Relaxed surfaces of CoNi4Sb4Bi (Cmcm)

Miller indices refer to the conventional cell with roughly a = 3.9 Å, b = 34.3 Å, c = 5.1 Å. A slab's termination, or an adsorbate's site, needn't be the most stable one. Unless it was free, the lattice is the bulk crystal's, which may come from another functional.

A (010) slab (4 Bi, 4 Co, 16 Ni and 16 Sb atoms), relaxed in r2SCAN:
40
Lattice="5.14 0 0 0 7.9151 0 0 0 30.4961" pbc="T T F"
Bi 3.855 3.956 7.327
Bi 3.855 7.914 7.327
Ni 2.596 1.977 8.642
Ni 5.114 1.977 8.642
Ni 2.596 5.935 8.642
Ni 5.114 5.935 8.642
Sb 1.285 3.956 9.503
Sb 1.285 7.913 9.503
Sb 3.855 1.975 10.834
Sb 3.855 5.932 10.834
Ni 0.011 3.953 11.897
Ni 2.559 3.953 11.897
Ni 0.011 7.911 11.897
Ni 2.559 7.911 11.897
Sb 1.285 1.973 13.01
Sb 1.285 5.931 13.01
Sb 3.855 3.949 14.16
Sb 3.855 7.907 14.16
Co 0 1.968 15.248
Co 2.57 1.968 15.248
Co 0 5.926 15.248
Co 2.57 5.926 15.248
Sb 1.285 3.945 16.336
Sb 1.285 7.903 16.336
Sb 3.855 1.964 17.486
Sb 3.855 5.921 17.486
Ni 2.581 3.941 18.599
Ni 5.129 3.941 18.599
Ni 2.581 7.899 18.599
Ni 5.129 7.899 18.599
Sb 1.285 1.962 19.662
Sb 1.285 5.92 19.662
Sb 3.855 3.939 20.993
Sb 3.855 7.896 20.993
Ni 0.026 1.96 21.854
Ni 2.544 1.96 21.854
Ni 0.026 5.917 21.854
Ni 2.544 5.917 21.854
Bi 1.285 3.938 23.169
Bi 1.285 7.896 23.169

A (010) slab with H added as an adsorbate (8 Bi, 8 Co, 1 H, 32 Ni and 32 Sb atoms), relaxed in r2SCAN with the first 44 atoms held:
81
Lattice="5.14 7.9151 0 -5.14 7.9151 0 0 0 30.4961" pbc="T T F"
Bi -1.285 3.956 6.077
Bi -1.285 7.914 6.077
Bi 3.855 7.914 6.077
Bi -1.285 11.871 6.077
Ni -0.026 1.977 7.392
Ni -2.544 5.935 7.392
Ni -0.026 5.935 7.392
Ni 2.596 5.935 7.392
Ni -2.544 9.892 7.392
Ni -0.026 9.892 7.392
Ni 2.596 9.892 7.392
Ni -0.026 13.85 7.392
Sb 1.285 3.956 8.253
Sb -3.855 7.913 8.253
Sb 1.285 7.913 8.253
Sb 1.285 11.871 8.253
Sb -1.285 5.932 9.584
Sb -1.285 9.89 9.584
Sb 3.855 9.89 9.584
Sb -1.285 13.847 9.584
Ni 0.011 3.953 10.647
Ni 2.559 3.953 10.647
Ni -5.129 7.911 10.647
Ni -2.581 7.911 10.647
Ni 0.011 7.911 10.647
Ni 2.559 7.911 10.647
Ni 0.011 11.868 10.647
Ni 2.559 11.868 10.647
Sb 1.285 5.931 11.76
Sb -3.855 9.888 11.76
Sb 1.285 9.888 11.76
Sb 1.285 13.846 11.76
Sb -1.285 3.949 12.91
Sb -1.285 7.907 12.91
Sb 3.855 7.907 12.91
Sb -1.285 11.864 12.91
Co 0 1.968 13.998
Co -2.57 5.926 13.998
Co 0 5.926 13.998
Co 2.57 5.926 13.998
Co -2.57 9.884 13.998
Co 0 9.884 13.998
Co 2.57 9.884 13.998
Co 0 13.841 13.998
Sb 1.28 3.948 15.093
Sb -3.86 7.904 15.093
Sb 1.29 7.903 15.093
Sb 1.29 11.864 15.093
Sb -1.285 5.912 16.231
Sb 3.855 5.936 16.231
Sb -1.285 9.882 16.23
Sb 3.855 9.882 16.246
Ni -2.562 7.897 17.337
Ni -0.007 7.897 17.337
Ni -2.562 11.866 17.337
Ni -0.007 11.866 17.337
Ni -0.007 3.938 17.372
Ni 2.578 7.91 17.372
Ni 5.133 7.91 17.372
Ni 2.578 11.853 17.372
Sb 1.285 5.924 18.412
Sb -3.828 9.882 18.439
Sb 1.258 9.881 18.439
Sb 1.285 13.839 18.412
Sb -1.285 7.883 19.679
Sb -1.285 11.878 19.679
Sb -1.285 3.938 19.766
Sb 3.855 7.907 19.766
Ni 0.051 1.965 20.613
Ni -2.59 5.94 20.595
Ni 0.021 5.94 20.595
Ni 2.55 5.905 20.595
Ni 2.52 9.88 20.613
Ni 0.021 13.82 20.595
Ni -2.538 9.88 20.695
Ni -0.031 9.88 20.695
H -1.285 9.88 21.721
Bi 1.267 3.969 21.924
Bi -3.873 7.876 21.924
Bi 1.304 7.876 21.923
Bi 1.305 11.884 21.924

A (010) slab with S added as an adsorbate (8 Bi, 8 Co, 32 Ni, 1 S and 32 Sb atoms), relaxed in r2SCAN with the first 44 atoms held:
81
Lattice="5.14 7.9151 0 -5.14 7.9151 0 0 0 30.4961" pbc="T T F"
Bi -1.285 3.956 6.077
Bi -1.285 7.914 6.077
Bi 3.855 7.914 6.077
Bi -1.285 11.871 6.077
Ni -0.026 1.977 7.392
Ni -2.544 5.935 7.392
Ni -0.026 5.935 7.392
Ni 2.596 5.935 7.392
Ni -2.544 9.892 7.392
Ni -0.026 9.892 7.392
Ni 2.596 9.892 7.392
Ni -0.026 13.85 7.392
Sb 1.285 3.956 8.253
Sb -3.855 7.913 8.253
Sb 1.285 7.913 8.253
Sb 1.285 11.871 8.253
Sb -1.285 5.932 9.584
Sb -1.285 9.89 9.584
Sb 3.855 9.89 9.584
Sb -1.285 13.847 9.584
Ni 0.011 3.953 10.647
Ni 2.559 3.953 10.647
Ni -5.129 7.911 10.647
Ni -2.581 7.911 10.647
Ni 0.011 7.911 10.647
Ni 2.559 7.911 10.647
Ni 0.011 11.868 10.647
Ni 2.559 11.868 10.647
Sb 1.285 5.931 11.76
Sb -3.855 9.888 11.76
Sb 1.285 9.888 11.76
Sb 1.285 13.846 11.76
Sb -1.285 3.949 12.91
Sb -1.285 7.907 12.91
Sb 3.855 7.907 12.91
Sb -1.285 11.864 12.91
Co 0 1.968 13.998
Co -2.57 5.926 13.998
Co 0 5.926 13.998
Co 2.57 5.926 13.998
Co -2.57 9.884 13.998
Co 0 9.884 13.998
Co 2.57 9.884 13.998
Co 0 13.841 13.998
Sb 1.277 3.945 15.088
Sb -3.846 7.907 15.087
Sb 1.277 7.907 15.088
Sb 1.294 11.86 15.087
Sb -1.286 1.98 16.226
Sb -1.284 5.924 16.24
Sb -1.286 9.869 16.226
Sb -1.285 13.84 16.23
Ni 2.569 7.908 17.331
Ni -2.571 11.856 17.331
Ni 0 11.856 17.329
Ni 0 15.823 17.329
Ni -2.557 3.953 17.381
Ni -0.014 3.954 17.383
Ni -2.557 7.895 17.381
Ni -0.014 7.895 17.382
Sb -3.856 9.882 18.415
Sb 1.284 9.882 18.415
Sb 1.3 5.924 18.455
Sb 1.271 13.839 18.453
Sb 3.853 7.896 19.632
Sb -1.286 11.865 19.631
Sb -1.285 3.922 19.784
Sb -1.285 7.923 19.784
Ni 0.019 1.892 20.59
Ni -2.588 5.922 20.634
Ni 0.018 5.922 20.634
Ni 2.55 9.808 20.589
Ni -2.59 9.952 20.589
Ni 0.018 9.953 20.59
Ni 2.561 5.922 20.691
Ni 0.01 13.838 20.682
Bi 1.246 3.911 21.946
Bi -3.818 7.931 21.947
Bi 1.244 7.934 21.946
Bi 1.319 11.829 21.947
S -1.279 13.838 22.465
